Relaxed structures from a DFT study of Os on Ru's site at the prismatic ⟨a⟩ edge dislocation in Ru (P63/mmc)

They can include metastable forms and reference structures, such as a clean host or a free molecule. Learned potentials proposed many of the starting structures, and made any amorphous part.

The defect in the dipole's cell (OsRu647), relaxed in PBEsol with the first 420 atoms held:
648
Lattice="36.5623 0 0 1.2785 27.9945 0 0 0 8.4954" pbc="T T T"
Ru 16.396 1.511 0.001
Ru 13.59 1.647 0.001
Ru 35.95 1.571 0.001
Ru 2.203 1.706 0.001
Ru 5.069 1.844 0.001
Ru 10.767 1.772 0.001
Ru 7.897 1.909 0.001
Ru 20.654 3.629 0.001
Ru 17.89 3.741 0.001
Ru 31.65 3.666 0.001
Ru 34.426 3.784 0.001
Ru 0.657 3.914 0.001
Ru 15.121 3.865 0.001
Ru 12.313 3.998 0.001
Ru 3.474 4.056 0.001
Ru 9.509 4.143 0.001
Ru 6.395 4.243 0.001
Ru 22.066 5.915 0.001
Ru 24.777 5.869 0.001
Ru 27.488 5.876 0.001
Ru 30.207 5.932 0.001
Ru 19.352 6 0.001
Ru 32.933 6.026 0.001
Ru 16.627 6.112 0.001
Ru 35.669 6.143 0.001
Ru 13.882 6.231 0.001
Ru 1.887 6.271 0.001
Ru 4.671 6.44 0
Ru 8.126 6.424 0.002
Ru 11.076 6.373 0.001
Ru 23.445 8.224 0.001
Ru 26.122 8.202 0.002
Ru 28.802 8.229 0.001
Ru 20.774 8.295 0.001
Ru 31.477 8.304 0.001
Ru 18.115 8.397 0.001
Ru 34.137 8.417 0.001
Ru 15.479 8.521 0.001
Ru 36.764 8.554 0.001
Ru 2.775 8.739 0.001
Ru 12.884 8.674 0.001
Ru 5.314 8.927 0
Ru 10.343 8.872 0.001
Ru 7.816 8.973 0
Ru 24.787 10.545 0.002
Ru 27.44 10.544 0.001
Ru 22.142 10.601 0.001
Ru 30.089 10.6 0.002
Ru 19.509 10.702 0.001
Ru 32.725 10.705 0.001
Ru 16.89 10.828 0.001
Ru 35.343 10.842 0.001
Ru 1.378 11.002 0.001
Ru 14.286 10.968 0.001
Ru 11.699 11.111 0
Ru 3.963 11.15 0
Ru 9.12 11.232 0
Ru 6.54 11.268 0
Ru 20.863 13.015 0.002
Ru 18.256 13.143 0.001
Ru 33.964 13.14 0.001
Ru 15.657 13.281 0.001
Ru 36.562 13.297 0.001
Ru 2.6 13.446 0.001
Ru 13.059 13.422 0.001
Ru 10.453 13.534 0
Ru 5.211 13.555 0
Ru 7.834 13.588 0
Ru 17.01 15.596 0.001
Ru 1.245 15.732 0.001
Ru 14.404 15.726 0.001
Ru 3.868 15.844 0.001
Ru 11.784 15.834 0.001
Ru 6.508 15.903 0
Ru 9.151 15.898 0
Ru 15.769 18.034 0.001
Ru 2.503 18.141 0.001
Ru 13.133 18.141 0.001
Ru 5.159 18.216 0.001
Ru 7.822 18.243 0
Ru 10.483 18.217 0.001
Ru 14.523 20.439 0.001
Ru 3.776 20.514 0.001
Ru 11.845 20.524 0.001
Ru 6.469 20.566 0.001
Ru 9.158 20.57 0.001
Ru 15.982 22.708 0.001
Ru 2.343 22.786 0.001
Ru 13.249 22.813 0.001
Ru 5.077 22.868 0.001
Ru 7.804 22.904 0.001
Ru 10.526 22.884 0.001
Ru 3.651 25.136 0.001
Ru 14.694 25.067 0.001
Ru 6.417 25.216 0.001
Ru 9.171 25.229 0.001
Ru 11.925 25.176 0.001
Ru 16.175 27.292 0.001
Ru 2.173 27.36 0.001
Ru 13.38 27.418 0.001
Ru 4.981 27.483 0.001
Ru 10.567 27.534 0.001
Ru 7.786 27.562 0.001
Ru 17.763 0.703 2.125
Ru 14.957 0.839 2.125
Ru 0.827 0.902 2.125
Ru 3.659 1.037 2.125
Ru 12.157 0.965 2.125
Ru 6.496 1.134 2.125
Ru 9.307 1.102 2.125
Ru 19.245 2.928 2.125
Ru 16.472 3.05 2.125
Ru 33.07 2.978 2.125
Ru 35.86 3.106 2.125
Ru 2.108 3.243 2.125
Ru 13.678 3.187 2.125
Ru 10.872 3.315 2.124
Ru 4.968 3.399 2.125
Ru 7.934 3.515 2.124
Ru 23.413 5.112 2.125
Ru 26.134 5.093 2.125
Ru 28.861 5.13 2.125
Ru 20.689 5.183 2.125
Ru 31.595 5.213 2.125
Ru 17.957 5.288 2.125
Ru 34.339 5.323 2.125
Ru 0.541 5.446 2.125
Ru 15.217 5.404 2.125
Ru 12.43 5.527 2.125
Ru 3.346 5.568 2.125
Ru 6.318 5.638 2.125
Ru 9.603 5.611 2.124
Ru 24.779 7.427 2.125
Ru 27.469 7.432 2.125
Ru 22.092 7.472 2.125
Ru 30.161 7.484 2.125
Ru 19.414 7.556 2.125
Ru 32.845 7.577 2.125
Ru 16.748 7.666 2.125
Ru 35.508 7.695 2.125
Ru 1.57 7.84 2.125
Ru 14.112 7.795 2.125
Ru 4.108 8.04 2.125
Ru 6.596 8.019 2.122
Ru 11.534 7.96 2.124
Ru 9.025 8.075 2.125
Ru 23.453 9.779 2.125
Ru 26.115 9.755 2.125
Ru 28.778 9.782 2.125
Ru 20.803 9.855 2.125
Ru 31.433 9.858 2.125
Ru 18.169 9.961 2.125
Ru 34.069 9.974 2.125
Ru 15.552 10.085 2.125
Ru 36.681 10.11 2.125
Ru 12.957 10.219 2.124
Ru 2.706 10.267 2.124
Ru 5.28 10.43 2.124
Ru 10.38 10.374 2.124
Ru 7.823 10.495 2.124
Ru 24.786 12.099 2.125
Ru 22.152 12.162 2.125
Ru 19.533 12.269 2.125
Ru 32.691 12.267 2.125
Ru 16.926 12.399 2.125
Ru 35.298 12.409 2.125
Ru 14.328 12.541 2.125
Ru 1.331 12.571 2.125
Ru 3.927 12.704 2.124
Ru 11.735 12.678 2.124
Ru 6.529 12.803 2.124
Ru 9.135 12.777 2.124
Ru 18.28 14.714 2.125
Ru 15.679 14.852 2.125
Ru 36.534 14.86 2.125
Ru 2.579 14.997 2.124
Ru 13.073 14.981 2.124
Ru 5.198 15.096 2.124
Ru 7.83 15.126 2.124
Ru 10.457 15.081 2.124
Ru 17.046 17.167 2.125
Ru 1.212 17.295 2.125
Ru 14.427 17.294 2.125
Ru 3.847 17.399 2.124
Ru 11.796 17.395 2.124
Ru 6.497 17.454 2.124
Ru 9.149 17.451 2.124
Ru 15.822 19.598 2.125
Ru 2.46 19.695 2.125
Ru 13.163 19.7 2.124
Ru 5.136 19.769 2.124
Ru 7.815 19.795 2.124
Ru 10.493 19.772 2.124
Ru 14.585 21.995 2.125
Ru 3.73 22.066 2.125
Ru 6.45 22.121 2.124
Ru 9.16 22.127 2.124
Ru 11.872 22.081 2.124
Ru 2.289 24.333 2.125
Ru 16.049 24.255 2.125
Ru 5.052 24.422 2.124
Ru 10.537 24.442 2.125
Ru 13.284 24.367 2.125
Ru 7.796 24.463 2.124
Ru 17.544 26.485 2.125
Ru 14.748 26.611 2.125
Ru 3.606 26.682 2.125
Ru 11.949 26.733 2.125
Ru 6.4 26.777 2.125
Ru 9.174 26.795 2.124
Ru 16.396 1.511 4.249
Ru 13.59 1.647 4.249
Ru 35.95 1.571 4.249
Ru 2.203 1.706 4.249
Ru 5.069 1.844 4.248
Ru 10.767 1.772 4.249
Ru 7.897 1.909 4.248
Ru 20.654 3.629 4.249
Ru 17.89 3.741 4.249
Ru 31.65 3.666 4.249
Ru 34.426 3.784 4.249
Ru 0.657 3.914 4.249
Ru 15.121 3.864 4.249
Ru 12.313 3.998 4.249
Ru 3.474 4.056 4.248
Ru 9.509 4.143 4.249
Ru 6.395 4.243 4.249
Ru 22.066 5.915 4.249
Ru 24.777 5.869 4.249
Ru 27.488 5.876 4.249
Ru 30.207 5.932 4.249
Ru 19.352 6 4.249
Ru 32.933 6.026 4.249
Ru 16.627 6.112 4.249
Ru 35.669 6.143 4.249
Ru 13.882 6.231 4.248
Ru 1.887 6.271 4.248
Ru 4.671 6.439 4.248
Ru 8.126 6.424 4.25
Ru 11.076 6.373 4.249
Ru 23.445 8.224 4.249
Ru 26.122 8.202 4.249
Ru 28.802 8.229 4.249
Ru 20.774 8.295 4.249
Ru 31.477 8.304 4.249
Ru 18.115 8.397 4.249
Ru 34.137 8.417 4.249
Ru 15.479 8.521 4.249
Ru 36.764 8.554 4.249
Ru 2.775 8.739 4.248
Ru 12.884 8.674 4.248
Ru 5.314 8.927 4.248
Ru 10.343 8.872 4.249
Ru 7.816 8.973 4.247
Ru 24.787 10.545 4.249
Ru 27.44 10.544 4.249
Ru 22.142 10.601 4.249
Ru 30.089 10.6 4.249
Ru 19.509 10.702 4.249
Ru 32.725 10.705 4.249
Ru 16.89 10.828 4.249
Ru 35.343 10.842 4.249
Ru 1.378 11.002 4.248
Ru 14.286 10.968 4.249
Ru 11.699 11.111 4.248
Ru 3.963 11.15 4.248
Ru 9.12 11.232 4.248
Ru 6.54 11.268 4.248
Ru 20.863 13.015 4.249
Ru 18.256 13.143 4.249
Ru 33.964 13.14 4.249
Ru 15.657 13.281 4.249
Ru 36.562 13.297 4.249
Ru 2.6 13.446 4.248
Ru 13.059 13.422 4.248
Ru 10.453 13.534 4.248
Ru 5.211 13.555 4.248
Ru 7.834 13.588 4.248
Ru 17.01 15.596 4.249
Ru 1.245 15.732 4.248
Ru 14.404 15.726 4.248
Ru 3.868 15.844 4.248
Ru 11.784 15.834 4.248
Ru 6.508 15.903 4.248
Ru 9.151 15.898 4.248
Ru 15.769 18.034 4.249
Ru 2.503 18.141 4.248
Ru 13.133 18.141 4.248
Ru 5.159 18.216 4.248
Ru 7.822 18.243 4.248
Ru 10.483 18.217 4.248
Ru 14.523 20.439 4.248
Ru 3.776 20.514 4.248
Ru 11.845 20.524 4.248
Ru 6.469 20.566 4.248
Ru 9.158 20.57 4.248
Ru 15.982 22.708 4.249
Ru 2.343 22.786 4.249
Ru 13.249 22.813 4.248
Ru 5.077 22.868 4.248
Ru 7.804 22.904 4.248
Ru 10.526 22.884 4.248
Ru 3.651 25.136 4.249
Ru 14.694 25.067 4.249
Ru 6.417 25.216 4.248
Ru 9.171 25.229 4.248
Ru 11.925 25.176 4.248
Ru 16.175 27.292 4.249
Ru 2.173 27.36 4.249
Ru 13.38 27.418 4.249
Ru 4.981 27.483 4.249
Ru 10.567 27.534 4.248
Ru 7.786 27.562 4.248
Ru 17.763 0.703 6.373
Ru 14.957 0.839 6.372
Ru 0.827 0.902 6.372
Ru 3.659 1.037 6.372
Ru 12.157 0.965 6.373
Ru 6.496 1.134 6.372
Ru 9.307 1.102 6.372
Ru 19.245 2.928 6.373
Ru 16.472 3.05 6.373
Ru 33.07 2.978 6.373
Ru 35.86 3.106 6.372
Ru 2.108 3.243 6.372
Ru 13.678 3.187 6.373
Ru 10.872 3.315 6.372
Ru 4.968 3.399 6.372
Ru 7.934 3.515 6.372
Ru 23.413 5.112 6.373
Ru 26.134 5.093 6.373
Ru 28.861 5.13 6.373
Ru 20.689 5.183 6.373
Ru 31.595 5.213 6.373
Ru 17.957 5.288 6.373
Ru 34.339 5.323 6.372
Ru 0.541 5.446 6.372
Ru 15.217 5.404 6.373
Ru 12.43 5.527 6.373
Ru 3.346 5.568 6.373
Ru 6.318 5.638 6.373
Ru 9.602 5.611 6.372
Ru 24.779 7.427 6.373
Ru 27.469 7.432 6.373
Ru 22.092 7.472 6.373
Ru 30.161 7.484 6.373
Ru 19.414 7.556 6.373
Ru 32.845 7.577 6.372
Ru 16.748 7.666 6.373
Ru 35.508 7.695 6.373
Ru 1.57 7.84 6.373
Ru 14.112 7.795 6.372
Ru 4.108 8.04 6.372
Ru 6.596 8.019 6.37
Ru 11.534 7.96 6.372
Ru 9.025 8.075 6.372
Ru 23.453 9.779 6.373
Ru 26.115 9.755 6.373
Ru 28.778 9.782 6.373
Ru 20.803 9.855 6.373
Ru 31.433 9.858 6.373
Ru 18.169 9.961 6.373
Ru 34.069 9.974 6.373
Ru 15.552 10.085 6.372
Ru 36.681 10.11 6.372
Ru 12.957 10.219 6.372
Ru 2.706 10.267 6.372
Ru 5.28 10.43 6.371
Ru 10.38 10.374 6.372
Ru 7.823 10.495 6.371
Ru 24.786 12.099 6.373
Ru 22.152 12.162 6.373
Ru 19.533 12.269 6.373
Ru 32.691 12.267 6.373
Ru 16.926 12.399 6.372
Ru 35.298 12.409 6.372
Ru 14.328 12.541 6.372
Ru 1.331 12.571 6.372
Ru 3.927 12.704 6.372
Ru 11.735 12.678 6.372
Ru 6.529 12.803 6.371
Ru 9.135 12.777 6.371
Ru 18.28 14.714 6.372
Ru 15.679 14.852 6.372
Ru 36.534 14.86 6.372
Ru 2.579 14.997 6.372
Ru 13.073 14.981 6.372
Ru 5.198 15.096 6.371
Ru 7.83 15.126 6.372
Ru 10.457 15.081 6.371
Ru 17.046 17.167 6.372
Ru 1.212 17.295 6.372
Ru 14.427 17.294 6.372
Ru 3.847 17.399 6.372
Ru 11.796 17.395 6.372
Ru 6.497 17.454 6.372
Ru 9.149 17.451 6.372
Ru 15.822 19.598 6.372
Ru 2.46 19.695 6.372
Ru 13.163 19.7 6.372
Ru 5.136 19.769 6.372
Ru 7.815 19.795 6.372
Ru 10.493 19.772 6.372
Ru 14.585 21.995 6.372
Ru 3.73 22.066 6.372
Ru 6.45 22.121 6.372
Ru 9.16 22.127 6.372
Ru 11.872 22.081 6.372
Ru 2.289 24.333 6.372
Ru 16.049 24.255 6.372
Ru 5.052 24.422 6.372
Ru 10.537 24.442 6.372
Ru 13.284 24.367 6.372
Ru 7.796 24.463 6.372
Ru 17.544 26.485 6.372
Ru 14.748 26.611 6.372
Ru 3.606 26.682 6.372
Ru 11.949 26.733 6.372
Ru 6.4 26.777 6.372
Ru 9.174 26.795 6.372
Ru 24.769 1.206 0.001
Ru 27.541 1.226 0.001
Ru 21.985 1.264 0.001
Ru 30.343 1.325 0.001
Ru 19.195 1.38 0.001
Ru 33.14 1.439 0.001
Ru 26.141 3.537 0.001
Ru 23.401 3.554 0.001
Ru 28.889 3.578 0.001
Ru 23.478 12.914 0.001
Ru 26.106 12.872 0.001
Ru 28.738 12.904 0.002
Ru 31.356 13.003 0.001
Ru 24.801 15.217 0.001
Ru 27.406 15.201 0.001
Ru 22.201 15.317 0.001
Ru 30.008 15.292 0.001
Ru 32.604 15.43 0.001
Ru 19.608 15.45 0.001
Ru 35.199 15.589 0.001
Ru 26.106 17.507 0.002
Ru 23.555 17.618 0.001
Ru 28.651 17.579 0.002
Ru 31.226 17.734 0.002
Ru 20.977 17.77 0.001
Ru 18.384 17.909 0.001
Ru 33.815 17.89 0.001
Ru 36.429 18.025 0.001
Ru 24.906 19.925 0.001
Ru 22.398 20.025 0.002
Ru 27.325 19.964 0.002
Ru 29.817 19.972 0.001
Ru 19.824 20.199 0.001
Ru 32.364 20.156 0.001
Ru 17.188 20.328 0.001
Ru 34.989 20.304 0.001
Ru 1.091 20.422 0.001
Ru 24.336 22.364 0.002
Os 27.689 22.446 0.001
Ru 30.548 22.433 0.001
Ru 21.513 22.468 0.001
Ru 18.725 22.589 0.001
Ru 33.397 22.554 0.001
Ru 36.154 22.675 0.001
Ru 25.989 24.49 0.002
Ru 29.034 24.644 0.002
Ru 23.099 24.669 0.002
Ru 31.818 24.749 0.002
Ru 20.261 24.806 0.001
Ru 17.47 24.943 0.001
Ru 34.646 24.894 0.001
Ru 37.43 25.019 0.001
Ru 24.627 26.903 0.002
Ru 27.447 26.869 0.001
Ru 21.793 27.019 0.001
Ru 30.3 26.991 0.001
Ru 33.11 27.093 0.001
Ru 18.982 27.156 0.001
Ru 35.925 27.229 0.001
Ru 26.076 21.595 1.95
Ru 26.155 0.442 2.125
Ru 23.368 0.469 2.124
Ru 28.967 0.53 2.127
Ru 20.563 0.57 2.126
Ru 31.77 0.639 2.125
Ru 34.58 0.77 2.125
Ru 22.012 2.821 2.125
Ru 24.769 2.77 2.125
Ru 27.522 2.786 2.125
Ru 30.292 2.868 2.125
Ru 27.429 12.096 2.125
Ru 30.068 12.156 2.125
Ru 26.102 14.41 2.125
Ru 28.725 14.446 2.125
Ru 23.484 14.461 2.125
Ru 20.877 14.571 2.125
Ru 31.336 14.552 2.125
Ru 33.936 14.702 2.125
Ru 27.393 16.74 2.124
Ru 24.814 16.76 2.126
Ru 29.972 16.845 2.123
Ru 22.236 16.883 2.125
Ru 19.647 17.023 2.125
Ru 32.556 17 2.125
Ru 35.155 17.156 2.125
Ru 26.113 19.036 2.141
Ru 23.589 19.117 2.133
Ru 28.627 19.062 2.135
Ru 21.046 19.313 2.123
Ru 31.161 19.256 2.123
Ru 33.734 19.443 2.124
Ru 18.455 19.473 2.125
Ru 36.362 19.582 2.125
Ru 22.828 21.597 2.134
Ru 29.137 21.589 2.141
Ru 32.046 21.719 2.121
Ru 20.067 21.765 2.124
Ru 17.31 21.883 2.125
Ru 34.82 21.856 2.126
Ru 1.003 21.972 2.125
Ru 24.466 23.805 2.123
Ru 27.567 23.842 2.128
Ru 30.466 23.931 2.132
Ru 21.634 23.995 2.127
Ru 18.822 24.128 2.124
Ru 33.279 24.085 2.124
Ru 36.074 24.213 2.126
Ru 26.015 26.104 2.123
Ru 23.197 26.208 2.127
Ru 28.904 26.18 2.131
Ru 20.348 26.344 2.125
Ru 31.728 26.293 2.125
Ru 34.555 26.426 2.125
Ru 37.362 26.557 2.125
Ru 24.768 1.205 4.249
Ru 27.539 1.226 4.249
Ru 21.985 1.265 4.249
Ru 30.343 1.323 4.249
Ru 19.195 1.38 4.249
Ru 33.14 1.439 4.249
Ru 26.142 3.537 4.249
Ru 23.4 3.554 4.249
Ru 28.889 3.578 4.249
Ru 23.479 12.914 4.249
Ru 26.106 12.871 4.249
Ru 28.738 12.905 4.249
Ru 31.357 13.002 4.249
Ru 24.802 15.217 4.249
Ru 27.406 15.202 4.249
Ru 22.201 15.319 4.249
Ru 30.01 15.292 4.249
Ru 19.608 15.45 4.249
Ru 32.605 15.429 4.249
Ru 35.2 15.589 4.249
Ru 26.11 17.514 4.249
Ru 23.554 17.609 4.249
Ru 28.659 17.561 4.249
Ru 31.229 17.732 4.249
Ru 20.976 17.771 4.249
Ru 18.383 17.909 4.249
Ru 33.816 17.889 4.249
Ru 36.429 18.025 4.249
Ru 22.385 20.015 4.249
Ru 24.898 19.963 4.248
Ru 27.357 19.98 4.25
Ru 29.832 19.964 4.249
Ru 19.822 20.197 4.249
Ru 32.367 20.154 4.249
Ru 17.188 20.328 4.249
Ru 34.989 20.304 4.249
Ru 1.091 20.422 4.249
Ru 24.425 22.348 4.25
Ru 27.531 22.42 4.249
Ru 30.579 22.422 4.249
Ru 21.505 22.467 4.249
Ru 18.729 22.589 4.249
Ru 33.387 22.553 4.249
Ru 36.157 22.674 4.249
Ru 25.97 24.518 4.25
Ru 29.006 24.602 4.249
Ru 23.112 24.651 4.25
Ru 20.259 24.807 4.249
Ru 31.821 24.754 4.249
Ru 17.471 24.943 4.249
Ru 34.643 24.892 4.249
Ru 37.43 25.02 4.249
Ru 24.627 26.908 4.249
Ru 27.442 26.872 4.249
Ru 21.797 27.013 4.249
Ru 30.291 26.977 4.249
Ru 33.111 27.092 4.249
Ru 18.981 27.157 4.249
Ru 35.924 27.228 4.249
Ru 26.155 0.442 6.373
Ru 23.368 0.469 6.374
Ru 28.967 0.53 6.371
Ru 20.563 0.57 6.372
Ru 31.77 0.639 6.372
Ru 34.58 0.77 6.373
Ru 22.012 2.821 6.373
Ru 24.769 2.77 6.373
Ru 27.522 2.786 6.373
Ru 30.292 2.868 6.373
Ru 27.429 12.096 6.373
Ru 30.068 12.156 6.373
Ru 26.102 14.41 6.373
Ru 28.725 14.446 6.374
Ru 23.484 14.461 6.373
Ru 20.877 14.571 6.373
Ru 31.336 14.552 6.373
Ru 33.936 14.702 6.373
Ru 27.393 16.741 6.374
Ru 24.814 16.76 6.372
Ru 29.972 16.845 6.375
Ru 22.236 16.883 6.373
Ru 19.647 17.022 6.373
Ru 32.556 17 6.373
Ru 35.155 17.156 6.373
Ru 26.112 19.036 6.357
Ru 23.589 19.117 6.364
Ru 28.627 19.062 6.363
Ru 21.046 19.313 6.375
Ru 31.161 19.256 6.375
Ru 33.734 19.443 6.373
Ru 18.455 19.473 6.373
Ru 36.362 19.582 6.373
Ru 22.828 21.597 6.364
Ru 29.138 21.589 6.359
Ru 32.046 21.719 6.377
Ru 20.068 21.766 6.374
Ru 17.31 21.882 6.372
Ru 34.82 21.856 6.372
Ru 1.003 21.972 6.373
Ru 24.466 23.804 6.375
Ru 27.568 23.843 6.37
Ru 30.466 23.931 6.367
Ru 21.635 23.995 6.37
Ru 18.822 24.128 6.373
Ru 33.279 24.085 6.375
Ru 36.074 24.213 6.372
Ru 26.014 26.104 6.375
Ru 23.198 26.208 6.371
Ru 28.905 26.18 6.367
Ru 20.348 26.344 6.372
Ru 31.728 26.293 6.373
Ru 34.555 26.426 6.373
Ru 37.362 26.557 6.372
Ru 26.079 21.596 6.549
